Relaxed crystal structures

V2RuGe6 (C222), relaxed in r2SCAN:
{"group": "C222", "cell": {"a": 4.69, "b": 8.277, "c": 6.686}, "sites": [["Ru", "2b", 0, 0.5, 0], ["V", "4k", 0.25, 0.25, 0.3255], ["Ge", "4g", 0, 0.167, 0], ["Ge", "8l", 0.2502, 0.5864, 0.3361]]}

V2RuSi6 (Fddd), relaxed in r2SCAN:
{"group": "Fddd", "origin": 1, "cell": {"a": 4.423, "b": 7.733, "c": 26.311}, "sites": [["Ru", "8a", 0, 0, 0], ["V", "16g", 0, 0, 0.1693], ["Si", "16f", 0, 0.3345, 0], ["Si", "32h", 0.004, 0.3325, 0.1655]]}

V2RuSi6 (Cccm), relaxed in r2SCAN:
{"group": "Cccm", "cell": {"a": 4.43, "b": 7.711, "c": 13.13}, "sites": [["Ru", "4c", 0, 0, 0], ["V", "8k", 0.25, 0.25, 0.1638], ["Si", "8l", 0.0088, 0.3327, 0], ["Si", "16m", 0.2433, 0.585, 0.1699]]}

V2RuSi6 (C2), relaxed in r2SCAN:
{"group": "C2", "cell": {"a": 4.467, "b": 13.037, "c": 4.471, "beta": 120.43}, "sites": [["Ru", "2a", 0, 0, 0], ["V", "2b", 0, 0.1633, 0.5], ["V", "2a", 0, 0.339, 0], ["Si", "4c", 0.3332, 0.0006, 0.6667], ["Si", "4c", 0.329, 0.1706, 0.1659], ["Si", "4c", 0.331, 0.3328, 0.6615]]}
